Relaxed point defects in GaRhTi6 (Pmna)

Each is one defect in a periodic cell, named by the atoms that it adds and removes. Nearby atoms may have rearranged, and its site needn't be the most stable one. Unless it was free, the lattice is the bulk crystal's, which may come from another functional.

One Ga vacancy (Ga7Rh8Ti48, net moment 8.3 μB), relaxed in r2SCAN:
63
Lattice="-10.2124 0 0 5.1062 7.0698 7.0644 -5.1062 7.0698 -7.0644" pbc="T T T"
Ti -10.212 6.198 -4.376
Ti -5.106 6.195 -4.37
Rh -10.212 3.539 -3.536
Rh -5.106 3.531 -3.528
Ga -7.663 7.075 -3.527
Ga -2.549 7.075 -3.527
Rh -5.106 10.612 -3.522
Ti -10.212 7.979 -2.697
Ti -5.106 7.951 -2.701
Ti -7.652 2.654 -2.609
Ti -2.561 2.654 -2.609
Ti -7.66 9.727 -2.604
Ti -2.553 9.727 -2.604
Ti -11.487 5.223 -1.779
Ti -8.938 5.223 -1.779
Ti -6.382 5.218 -1.771
Ti -3.83 5.218 -1.771
Ti -11.492 12.267 -1.792
Ti -8.933 12.267 -1.792
Ti -6.389 12.284 -1.765
Ti -3.824 12.284 -1.765
Ti -10.212 2.678 -0.948
Ti -5.106 2.659 -0.928
Ti -10.212 9.73 -0.903
Ti -5.106 9.733 -0.921
Ti -7.639 0.88 -0.84
Ti -2.573 0.88 -0.84
Ti -7.659 7.965 -0.83
Ti -2.553 7.965 -0.83
Ga -5.106 0 0
Rh -7.662 3.531 -0.008
Rh -2.55 3.531 -0.008
Ga -5.106 7.07 0
Ga 0 7.07 0
Rh -7.662 10.609 0.008
Rh -2.55 10.609 0.008
Ti -7.659 6.174 0.83
Ti -2.553 6.174 0.83
Ti -7.639 13.26 0.84
Ti -2.573 13.26 0.84
Ti -5.106 4.406 0.921
Ti 0 4.409 0.903
Ti -5.106 11.481 0.928
Ti 0 11.461 0.948
Ti -6.389 1.856 1.765
Ti -3.824 1.856 1.765
Ti -1.279 1.873 1.792
Ti 1.279 1.873 1.792
Ti -6.382 8.922 1.771
Ti -3.83 8.922 1.771
Ti -1.275 8.916 1.779
Ti 1.275 8.916 1.779
Ti -7.66 4.412 2.604
Ti -2.553 4.412 2.604
Ti -7.652 11.486 2.609
Ti -2.561 11.486 2.609
Ti -5.106 6.188 2.701
Ti 0 6.16 2.697
Rh -5.106 3.528 3.522
Ga -2.549 7.065 3.527
Ga 2.549 7.065 3.527
Ti -5.106 7.945 4.37
Ti 0 7.941 4.376
